Relaxed point defects in Sb3AsTe6 (P21/m)

Each is one defect in a periodic cell, named by the atoms that it adds and removes. Nearby atoms may have rearranged, and its site needn't be the most stable one. Unless it was free, the lattice is the bulk crystal's, which may come from another functional.

One interstitial Cl atom (As6ClSb18Te36, charge +1), loosely relaxed in r2SCAN+rVV10:
61
Lattice="0 -12.5867 0 -13.1552 0 0.2349 4.7847 0 -12.2627" pbc="T T T"
As 1.887 -11.254 -12.006
As 1.838 -3.473 -11.958
As 1.989 -7.339 -11.763
Te 3.722 -9.419 -11.259
Te 3.731 -5.306 -11.284
Te -3.388 -11.502 -11.245
Te -3.398 -3.124 -11.234
Te -3.378 -7.291 -11.07
Sb -1.308 -9.41 -10.387
Sb -1.255 -1.03 -10.398
Sb -1.362 -5.221 -10.304
Cl -8.454 -1.013 -10.053
Te 0.843 -11.548 -9.618
Te 0.842 -3.082 -9.561
Te 0.724 -7.287 -9.453
Te -6.298 -7.325 -8.926
Te -6.168 -11.356 -8.8
Te -6.138 -3.281 -8.807
Sb -8.965 -11.424 -8.218
Sb -9.029 -7.285 -8.217
Sb -8.931 -3.188 -8.21
Te -2.833 -1.039 -7.413
Te -2.912 -9.377 -7.332
Te -2.901 -5.338 -7.336
Sb -5.859 -9.366 -6.652
Sb -5.835 -5.271 -6.651
Sb -5.78 -1.022 -6.746
Te -8.894 -1.047 -6.256
Te -8.963 -9.376 -6.191
Te -8.939 -5.238 -6.173
Te 0.528 -11.56 -5.76
Te 0.468 -7.334 -5.678
Te 0.565 -3.146 -5.711
Sb -2.578 -11.44 -5.32
Sb -2.57 -3.264 -5.319
Sb -2.615 -7.358 -5.018
Te -5.511 -11.523 -4.566
Te -5.475 -3.126 -4.564
Te -5.535 -7.328 -4.316
Sb 0.626 -1.079 -3.75
Sb 0.708 -9.491 -3.731
Sb 0.669 -5.279 -3.656
Te -2.199 -1.084 -3.101
Te -2.02 -9.491 -2.969
Te -2.082 -5.196 -2.96
Te -9.012 -9.449 -2.61
Te -9.08 -5.292 -2.48
Te -9.065 -1.078 -2.525
Sb -7.024 -11.57 -1.639
Sb -7.085 -7.396 -1.582
Sb -7.024 -3.173 -1.606
Te -4.961 -9.384 -0.775
Te -11.991 -7.335 -0.766
Te -4.982 -1.074 -0.801
Te -4.981 -5.307 -0.706
Te -12.041 -3.096 -0.74
Te -11.935 -11.443 -0.631
Te -1.269 -1.126 -0.386
As -10.234 -9.432 -0.246
As -10.263 -5.334 -0.163
As -10.264 -1.052 -0.184

One interstitial Cl atom (As6ClSb18Te36, charge -3), relaxed in r2SCAN+rVV10:
61
Lattice="0 -12.5867 0 -13.1552 0 0.2349 4.7847 0 -12.2627" pbc="T T T"
As 2.072 -7.357 -11.897
As 2.021 -11.567 -11.826
As 1.931 -3.158 -11.798
Te 3.825 -9.452 -11.527
Te -3.362 -11.485 -11.192
Te -3.397 -7.357 -11.233
Te 3.739 -5.192 -11.242
Te -3.378 -3.113 -11.201
Te 3.705 -1.087 -11.198
Sb -1.395 -5.288 -10.383
Sb -1.194 -9.457 -10.334
Sb -1.378 -1.072 -10.341
Te 0.813 -11.546 -9.482
Te 0.843 -7.325 -9.55
Te 0.705 -3.154 -9.484
Te -6.208 -11.545 -9.02
Te -6.171 -7.354 -9.007
Te -6.37 -3.152 -8.984
Sb -8.981 -7.372 -8.504
Sb -8.996 -11.456 -8.449
Sb -9.16 -3.12 -8.333
Te -2.882 -9.486 -7.407
Te -2.993 -5.275 -7.439
Te -2.988 -1.105 -7.38
Sb -5.819 -9.442 -6.793
Sb -5.938 -5.272 -6.808
Sb -5.958 -1.048 -6.788
Te -9.075 -5.433 -6.457
Te -8.956 -9.421 -6.393
Te -9.093 -0.884 -6.439
Te 0.027 -3.154 -6.002
Te 0.492 -7.403 -5.843
Te 0.516 -11.512 -5.7
Sb -2.568 -7.356 -5.264
Sb -2.606 -11.556 -5.223
Sb -2.748 -3.185 -5.196
Te -5.542 -11.549 -4.596
Te -5.533 -7.352 -4.606
Te -5.887 -3.158 -4.593
Cl -10.134 -3.203 -4.479
Sb 0.664 -5.13 -4.033
Sb 0.685 -9.452 -3.671
Sb 0.609 -1.054 -3.724
Te -2.088 -9.452 -3.045
Te -2.005 -5.303 -3.048
Te -2.143 -1.097 -3.038
Te -8.818 -5.353 -2.544
Te -8.897 -0.933 -2.541
Te -9.06 -9.377 -2.446
Sb -6.929 -3.135 -1.655
Sb -6.944 -7.366 -1.571
Sb -7.005 -11.498 -1.537
Te -12.199 -11.777 -1.156
Te -11.892 -3.136 -0.91
Te -11.961 -7.188 -0.825
Te -4.876 -5.206 -0.716
Te -4.897 -1 -0.676
Te -4.75 -9.444 -0.645
As -10.183 -5.133 -0.3
As -10.342 -0.987 -0.346
As -10.383 -9.149 -0.194

One interstitial Cl atom (As6ClSb18Te36, atomic moments summing to 0.5 μB), loosely relaxed in r2SCAN+rVV10:
61
Lattice="0 -12.5867 0 -13.1552 0 0.2349 4.7847 0 -12.2627" pbc="T T T"
As 1.93 -11.503 -11.858
As 1.919 -7.328 -11.689
As 1.945 -3.162 -11.745
Te -3.431 -11.489 -11.332
Te -3.467 -7.307 -11.298
Te -3.484 -3.13 -11.254
Te 3.655 -1.077 -11.264
Te 3.639 -9.451 -11.202
Te 3.646 -5.292 -11.125
Sb -1.379 -9.379 -10.425
Sb -1.381 -1.026 -10.382
Sb -1.408 -5.225 -10.348
Te 0.642 -11.483 -9.586
Te 0.606 -7.321 -9.392
Te 0.642 -3.108 -9.45
Te -6.342 -7.328 -9.067
Te -6.316 -11.626 -9.032
Te -6.308 -3.167 -8.963
Sb -9.037 -11.518 -8.249
Sb -9.032 -7.36 -8.218
Sb -9.039 -3.138 -8.239
Te -2.73 -9.47 -7.503
Te -3.002 -1.187 -7.482
Te -2.891 -5.288 -7.393
Sb -5.707 -9.469 -6.924
Sb -5.833 -5.278 -6.782
Sb -5.887 -1.073 -6.783
Cl 0.81 -10.149 -6.343
Te -8.687 -9.484 -6.227
Te -8.913 -5.263 -6.233
Te -8.943 -1.059 -6.234
Te 0.495 -0.262 -6.224
Te 0.521 -3.144 -5.669
Te 0.681 -7.001 -5.492
Sb -2.453 -11.707 -5.395
Sb -2.521 -7.403 -5.233
Sb -2.632 -3.221 -5.204
Te -5.375 -11.52 -4.688
Te -5.463 -7.437 -4.657
Te -5.587 -3.199 -4.597
Sb 0.775 -9.217 -3.647
Sb 0.601 -1.182 -3.506
Sb 0.548 -5.245 -3.293
Te -1.977 -9.546 -3.127
Te -2.27 -5.293 -2.993
Te -2.19 -1.062 -3.036
Te -9.012 -9.461 -2.558
Te -9.117 -5.2 -2.492
Te -9.071 -1.056 -2.541
Sb -6.934 -11.535 -1.662
Sb -7.009 -7.335 -1.645
Sb -7.047 -3.142 -1.616
Te -12.159 -7.381 -1.012
Te -12.029 -11.494 -0.763
Te -4.917 -9.404 -0.833
Te -4.968 -5.233 -0.685
Te -4.933 -1.06 -0.723
Te -12.037 -3.044 -0.508
As -10.246 -9.524 -0.24
As -10.279 -0.972 -0.189
As -10.258 -5.19 -0.138

One interstitial Fe atom (As6FeSb18Te36, charge +2, atomic moments summing to 3.6 μB), loosely relaxed in r2SCAN+rVV10:
61
Lattice="0 -12.5867 0 -13.1552 0 0.2349 4.7847 0 -12.2627" pbc="T T T"
As 1.836 -11.32 -11.799
As 1.905 -7.342 -11.782
As 1.803 -3.343 -11.834
Te -3.43 -11.54 -11.32
Te -3.503 -7.346 -11.282
Te 3.655 -5.299 -11.276
Te -3.42 -3.15 -11.303
Te 3.643 -9.445 -11.181
Te 3.374 -1.06 -10.926
Fe -7.169 -0.989 -10.806
Sb -1.384 -9.428 -10.377
Sb -1.362 -5.28 -10.361
Sb -1.377 -1.051 -10.433
Te 0.594 -11.474 -9.461
Te 0.605 -3.189 -9.489
Te 0.648 -7.342 -9.446
Te -6.405 -3.036 -9.165
Te -6.38 -11.573 -9.142
Te -6.304 -7.306 -9.018
Sb -9.103 -11.467 -8.246
Sb -9.02 -7.267 -8.218
Sb -9.109 -3.095 -8.239
Te -2.772 -9.442 -7.431
Te -2.769 -5.223 -7.417
Te -2.814 -1.042 -7.432
Sb -5.734 -9.371 -6.825
Sb -5.731 -5.25 -6.797
Sb -5.751 -1.016 -6.816
Te -8.892 -1.014 -6.275
Te -8.811 -9.4 -6.233
Te -8.796 -5.209 -6.207
Te 0.62 -11.481 -5.723
Te 0.601 -3.179 -5.72
Te 0.643 -7.338 -5.649
Sb -2.449 -7.335 -5.283
Sb -2.488 -11.547 -5.236
Sb -2.492 -3.129 -5.224
Te -5.456 -7.326 -4.751
Te -5.467 -11.535 -4.685
Te -5.48 -3.099 -4.673
Sb 0.758 -1.063 -3.76
Sb 0.618 -9.453 -3.671
Sb 0.632 -5.255 -3.65
Te -2.144 -9.43 -3.053
Te -2.141 -5.254 -3.063
Te -1.978 -1.045 -3.023
Te -8.835 -1.105 -2.742
Te -9.131 -9.495 -2.481
Te -9.137 -5.264 -2.504
Sb -6.969 -11.59 -1.681
Sb -6.974 -3.145 -1.672
Sb -7.187 -7.361 -1.62
Te -11.981 -3.038 -0.79
Te -4.934 -1.081 -0.803
Te -11.976 -11.654 -0.731
Te -4.909 -9.423 -0.732
Te -12.088 -7.314 -0.677
Te -4.888 -5.315 -0.712
As -10.373 -5.262 -0.16
As -10.09 -1.124 -0.235
As -10.336 -9.503 -0.135

One interstitial Fe atom (As6FeSb18Te36, charge +4), relaxed in r2SCAN+rVV10:
61
Lattice="0 -12.5867 0 -13.1552 0 0.2349 4.7847 0 -12.2627" pbc="T T T"
As 1.846 -3.317 -11.768
As 1.991 -11.404 -11.742
As 1.916 -7.333 -11.736
Te -3.411 -11.503 -11.318
Te -3.467 -7.339 -11.269
Te -3.41 -3.145 -11.317
Te 3.661 -5.279 -11.201
Te 3.704 -9.444 -11.082
Fe -7.181 -0.991 -10.958
Te 3.526 -1.033 -10.88
Sb -1.341 -9.424 -10.377
Sb -1.347 -5.28 -10.362
Sb -1.342 -1.047 -10.443
Te -6.521 -11.722 -9.382
Te 0.671 -11.49 -9.448
Te 0.665 -7.327 -9.405
Te 0.62 -3.153 -9.43
Te -6.611 -2.835 -9.335
Te -6.317 -7.274 -9.116
Sb -9.023 -7.251 -8.251
Sb -9.141 -11.457 -8.191
Sb -9.197 -3.051 -8.079
Te -2.738 -9.478 -7.425
Te -2.721 -5.261 -7.405
Te -2.815 -1.055 -7.407
Sb -5.692 -9.351 -6.93
Sb -5.689 -5.221 -6.904
Sb -5.735 -0.981 -6.927
Te -8.827 -9.368 -6.265
Te -8.796 -5.2 -6.205
Te -8.884 -0.962 -6.157
Te 0.585 -11.529 -5.726
Te 0.617 -3.206 -5.702
Te 0.656 -7.336 -5.638
Sb -2.425 -7.357 -5.272
Sb -2.515 -11.565 -5.18
Sb -2.502 -3.135 -5.205
Te -5.475 -7.296 -4.888
Te -5.5 -3.045 -4.76
Te -5.513 -11.495 -4.746
Sb 0.62 -9.468 -3.695
Sb 0.743 -1.081 -3.735
Sb 0.611 -5.266 -3.628
Te -2.126 -9.447 -3.006
Te -2.176 -5.29 -3.041
Te -2 -1.072 -2.999
Te -8.888 -1.088 -2.694
Te -9.12 -9.525 -2.477
Te -9.167 -5.259 -2.489
Sb -6.963 -11.578 -1.67
Sb -6.994 -3.164 -1.672
Sb -7.133 -7.391 -1.596
Te -12.028 -2.999 -0.759
Te -4.921 -1.083 -0.778
Te -12.028 -11.707 -0.704
Te -4.927 -9.399 -0.737
Te -12.102 -7.348 -0.741
Te -4.861 -5.301 -0.692
As -10.411 -5.308 -0.167
As -10.334 -9.577 -0.132
As -10.12 -1.163 -0.129

One interstitial Fe atom (As6FeSb18Te36, atomic moments summing to 2.3 μB), loosely relaxed in r2SCAN+rVV10:
61
Lattice="0 -12.5867 0 -13.1552 0 0.2349 4.7847 0 -12.2627" pbc="T T T"
As 1.875 -3.308 -11.806
As 1.875 -11.395 -11.736
As 1.89 -7.366 -11.716
Te -3.415 -11.447 -11.254
Te -3.469 -7.29 -11.269
Te 3.642 -5.323 -11.268
Te -3.449 -3.086 -11.315
Te 3.62 -9.44 -11.116
Fe -7.128 -1.127 -11.068
Te 3.469 -1.008 -10.981
Sb -1.373 -9.343 -10.363
Sb -1.384 -5.192 -10.412
Sb -1.362 -1.012 -10.425
Te 0.629 -3.149 -9.492
Te 0.595 -11.458 -9.425
Te 0.625 -7.274 -9.402
Te -6.444 -11.704 -9.194
Te -6.399 -3.099 -9.176
Te -6.33 -7.381 -9.053
Sb -9.108 -11.55 -8.224
Sb -9.037 -7.344 -8.207
Sb -9.084 -3.167 -8.248
Te -2.772 -9.491 -7.446
Te -2.745 -5.274 -7.43
Te -2.81 -1.078 -7.445
Sb -5.744 -9.46 -6.86
Sb -5.717 -5.286 -6.872
Sb -5.758 -1.08 -6.88
Te -8.852 -1.097 -6.26
Te -8.804 -9.454 -6.214
Te -8.763 -5.25 -6.218
Te 0.639 -11.555 -5.675
Te 0.64 -7.34 -5.66
Te 0.648 -3.165 -5.654
Sb -2.457 -7.386 -5.279
Sb -2.481 -11.601 -5.221
Sb -2.497 -3.166 -5.241
Te -5.469 -7.387 -4.796
Te -5.477 -11.588 -4.689
Te -5.473 -3.178 -4.712
Sb 0.661 -9.486 -3.681
Sb 0.629 -5.279 -3.635
Sb 0.775 -1.121 -3.602
Te -2.162 -5.296 -3.077
Te -2.108 -9.477 -3.041
Te -2.017 -1.089 -3.017
Te -8.918 -1.055 -2.693
Te -9.085 -9.428 -2.494
Te -9.165 -5.198 -2.485
Sb -6.981 -11.543 -1.675
Sb -7.046 -3.096 -1.699
Sb -7.09 -7.306 -1.596
Te -11.955 -11.519 -0.754
Te -4.966 -9.391 -0.758
Te -4.942 -1.044 -0.794
Te -12.099 -7.306 -0.744
Te -4.904 -5.24 -0.737
Te -12.187 -3.091 -0.739
As -10.333 -9.326 -0.179
As -10.445 -5.127 -0.184
As -10.009 -0.735 -0.09

One interstitial Fe atom (As6FeSb18Te36, charge -2), relaxed in r2SCAN+rVV10:
61
Lattice="0 -12.5867 0 -13.1552 0 0.2349 4.7847 0 -12.2627" pbc="T T T"
As 1.725 -11.7 -11.907
As 1.757 -2.987 -11.916
As 2.171 -7.328 -11.701
Te -3.379 -11.57 -11.292
Te -3.416 -7.357 -11.315
Te -3.368 -3.142 -11.327
Fe 0.762 -1.07 -11.168
Te 3.557 -1.078 -11.089
Te 3.841 -9.32 -11.048
Te 3.847 -5.34 -11.008
Sb -1.347 -9.458 -10.384
Sb -1.349 -5.24 -10.391
Sb -1.544 -1.077 -10.222
Te 0.726 -7.339 -9.482
Te 0.711 -11.554 -9.444
Te 0.679 -3.155 -9.441
Te -6.297 -11.544 -8.992
Te -6.145 -7.337 -8.966
Te -6.318 -3.101 -9.002
Sb -8.945 -7.315 -8.469
Sb -9.07 -11.45 -8.305
Sb -9.094 -3.137 -8.316
Te -2.839 -9.459 -7.33
Te -2.827 -5.191 -7.344
Te -2.937 -1.025 -7.217
Sb -5.852 -9.425 -6.788
Sb -5.852 -5.224 -6.808
Sb -5.912 -1.029 -6.75
Te -8.914 -9.42 -6.275
Te -8.907 -5.245 -6.301
Te -9.017 -1.023 -6.289
Te 0.488 -11.484 -5.731
Te 0.538 -7.36 -5.725
Te 0.498 -3.152 -5.742
Sb -2.563 -7.337 -5.178
Sb -2.592 -11.531 -5.092
Sb -2.584 -3.136 -5.108
Te -5.561 -11.515 -4.568
Te -5.526 -7.322 -4.617
Te -5.546 -3.164 -4.581
Sb 0.789 -1.057 -3.771
Sb 0.661 -9.451 -3.682
Sb 0.694 -5.28 -3.731
Te -2.07 -9.371 -2.921
Te -2.022 -5.279 -2.935
Te -1.913 -1.038 -2.905
Te -9.078 -9.459 -2.655
Te -9.048 -5.334 -2.683
Te -8.966 -1.088 -2.628
Sb -6.961 -11.554 -1.694
Sb -7.041 -7.37 -1.682
Sb -6.93 -3.189 -1.72
Te -4.897 -1.076 -1.233
Te -11.984 -3.12 -0.866
Te -11.997 -11.528 -0.776
Te -4.942 -5.264 -0.761
Te -4.93 -9.472 -0.734
Te -12.016 -7.317 -0.75
As -10.274 -9.464 -0.303
As -10.28 -5.273 -0.347
As -10.241 -1.102 -0.316

One interstitial Fe atom (As6FeSb18Te36, charge -1, atomic moments summing to 1.3 μB), relaxed in r2SCAN+rVV10:
61
Lattice="0 -12.5867 0 -13.1552 0 0.2349 4.7847 0 -12.2627" pbc="T T T"
As 1.797 -11.661 -11.895
As 1.819 -3.065 -11.832
As 2.178 -7.346 -11.729
Te -3.405 -11.531 -11.282
Te -3.417 -7.351 -11.301
Te -3.392 -3.159 -11.305
Fe 0.798 -1.079 -11.201
Te 3.854 -9.326 -11.058
Te 3.857 -5.345 -11.068
Te 3.624 -1.081 -11.135
Sb -1.352 -9.44 -10.392
Sb -1.351 -5.251 -10.382
Sb -1.6 -1.067 -10.23
Te 0.71 -11.54 -9.459
Te 0.752 -7.328 -9.496
Te 0.648 -3.135 -9.408
Te -6.297 -11.543 -8.994
Te -6.143 -7.332 -8.954
Te -6.296 -3.121 -9.006
Sb -8.944 -7.322 -8.452
Sb -9.062 -11.471 -8.303
Sb -9.06 -3.147 -8.326
Te -2.845 -9.455 -7.342
Te -2.836 -5.205 -7.343
Te -2.911 -1.042 -7.268
Sb -5.852 -9.428 -6.782
Sb -5.851 -5.233 -6.789
Sb -5.899 -1.04 -6.78
Te -8.923 -9.424 -6.293
Te -8.919 -5.234 -6.314
Te -8.993 -1.049 -6.304
Te 0.499 -11.487 -5.739
Te 0.528 -7.357 -5.746
Te 0.516 -3.155 -5.733
Sb -2.564 -7.344 -5.194
Sb -2.587 -11.527 -5.112
Sb -2.581 -3.154 -5.117
Te -5.561 -11.529 -4.568
Te -5.529 -7.33 -4.61
Te -5.546 -3.144 -4.572
Sb 0.749 -1.061 -3.752
Sb 0.65 -9.452 -3.708
Sb 0.679 -5.286 -3.744
Te -2.074 -9.405 -2.945
Te -2.036 -5.268 -2.944
Te -1.95 -1.035 -2.927
Te -9.052 -5.334 -2.669
Te -9.064 -9.453 -2.617
Te -8.982 -1.075 -2.621
Sb -7.001 -11.486 -1.702
Sb -7.028 -7.348 -1.661
Sb -6.955 -3.217 -1.708
Te -4.967 -1.061 -1.189
Te -11.99 -3.113 -0.861
Te -12.002 -11.524 -0.773
Te -4.925 -9.465 -0.74
Te -12.005 -7.302 -0.684
Te -4.933 -5.251 -0.749
As -10.282 -9.474 -0.268
As -10.29 -5.25 -0.336
As -10.255 -1.089 -0.312

One interstitial Fe atom (As6FeSb18Te36, charge +1, atomic moments summing to 2.9 μB), loosely relaxed in r2SCAN+rVV10:
61
Lattice="0 -12.5867 0 -13.1552 0 0.2349 4.7847 0 -12.2627" pbc="T T T"
As 1.902 -7.362 -11.793
As 1.818 -3.326 -11.823
As 1.875 -11.388 -11.748
Te -3.45 -11.547 -11.302
Te -3.507 -7.341 -11.292
Te 3.658 -5.31 -11.289
Te -3.434 -3.155 -11.299
Te 3.641 -9.465 -11.142
Te 3.392 -1.038 -10.909
Fe -7.196 -0.947 -10.845
Sb -1.389 -9.421 -10.399
Sb -1.365 -5.277 -10.38
Sb -1.384 -1.052 -10.44
Te 0.649 -7.354 -9.455
Te 0.603 -3.192 -9.49
Te 0.573 -11.481 -9.448
Te -6.417 -3.032 -9.19
Te -6.429 -11.557 -9.134
Te -6.298 -7.32 -9.035
Sb -9.107 -11.469 -8.193
Sb -9.012 -7.279 -8.233
Sb -9.095 -3.119 -8.237
Te -2.789 -9.445 -7.435
Te -2.756 -5.231 -7.423
Te -2.803 -1.038 -7.438
Sb -5.75 -9.378 -6.822
Sb -5.719 -5.236 -6.831
Sb -5.758 -1.023 -6.844
Te -8.864 -1.048 -6.259
Te -8.823 -9.371 -6.21
Te -8.779 -5.219 -6.214
Te 0.618 -11.476 -5.72
Te 0.64 -3.182 -5.698
Te 0.653 -7.336 -5.636
Sb -2.455 -7.339 -5.278
Sb -2.49 -11.547 -5.234
Sb -2.477 -3.13 -5.235
Te -5.458 -7.309 -4.758
Te -5.472 -11.544 -4.683
Te -5.458 -3.101 -4.693
Sb 0.622 -9.452 -3.667
Sb 0.784 -1.065 -3.735
Sb 0.635 -5.254 -3.623
Te -2.15 -5.252 -3.066
Te -2.141 -9.431 -3.041
Te -1.967 -1.049 -3.028
Te -8.803 -1.102 -2.781
Te -9.127 -9.495 -2.477
Te -9.155 -5.257 -2.516
Sb -6.996 -11.614 -1.69
Sb -7.024 -3.134 -1.692
Sb -7.134 -7.373 -1.61
Te -4.946 -9.411 -0.754
Te -11.989 -3.016 -0.818
Te -4.94 -1.085 -0.807
Te -11.964 -11.662 -0.723
Te -12.095 -7.321 -0.681
Te -4.88 -5.305 -0.714
As -10.391 -5.229 -0.188
As -10.329 -9.488 -0.134
As -10.1 -1.072 -0.139

One interstitial Fe atom (As6FeSb18Te36, charge +3, atomic moments summing to 3 μB), loosely relaxed in r2SCAN+rVV10:
61
Lattice="0 -12.5867 0 -13.1552 0 0.2349 4.7847 0 -12.2627" pbc="T T T"
As 1.854 -11.36 -11.775
As 1.911 -7.324 -11.771
As 1.814 -3.295 -11.789
Te -3.448 -11.581 -11.316
Te -3.477 -7.369 -11.314
Te -3.428 -3.201 -11.309
Te 3.644 -9.437 -11.206
Te 3.631 -5.293 -11.233
Te 3.438 -1.045 -10.96
Fe -7.148 -0.825 -10.886
Sb -1.401 -9.499 -10.39
Sb -1.347 -5.34 -10.355
Sb -1.386 -1.077 -10.395
Te 0.637 -7.368 -9.45
Te 0.609 -11.508 -9.44
Te 0.602 -3.201 -9.446
Te -6.41 -2.924 -9.205
Te -6.334 -11.497 -9.132
Te -6.283 -7.243 -9.038
Sb -9.043 -11.416 -8.22
Sb -8.996 -7.229 -8.236
Sb -9.091 -3.033 -8.223
Te -2.773 -9.439 -7.412
Te -2.749 -5.211 -7.419
Te -2.811 -1.039 -7.404
Sb -5.721 -9.311 -6.812
Sb -5.708 -5.199 -6.839
Sb -5.753 -0.956 -6.825
Te -8.826 -9.355 -6.231
Te -8.801 -5.168 -6.233
Te -8.9 -0.959 -6.237
Te 0.635 -11.531 -5.688
Te 0.648 -7.374 -5.715
Te 0.63 -3.142 -5.686
Sb -2.443 -7.317 -5.272
Sb -2.493 -11.529 -5.209
Sb -2.498 -3.114 -5.185
Te -5.445 -7.243 -4.759
Te -5.458 -11.448 -4.672
Te -5.471 -3.059 -4.659
Sb 0.625 -9.447 -3.68
Sb 0.658 -5.269 -3.703
Sb 0.696 -1.065 -3.677
Te -2.14 -9.413 -3.042
Te -2.104 -5.251 -3.037
Te -2.061 -1.044 -2.989
Te -8.964 -1.118 -2.68
Te -9.109 -5.318 -2.552
Te -9.135 -9.535 -2.509
Sb -6.99 -11.59 -1.66
Sb -7.161 -7.404 -1.662
Sb -6.947 -3.19 -1.679
Te -11.997 -3.189 -0.843
Te -4.953 -1.102 -0.77
Te -12.11 -11.564 -0.702
Te -4.938 -9.47 -0.744
Te -12.095 -7.375 -0.735
Te -4.921 -5.313 -0.735
As -10.354 -9.555 -0.163
As -10.361 -5.381 -0.213
As -10.058 -1.404 -0.249
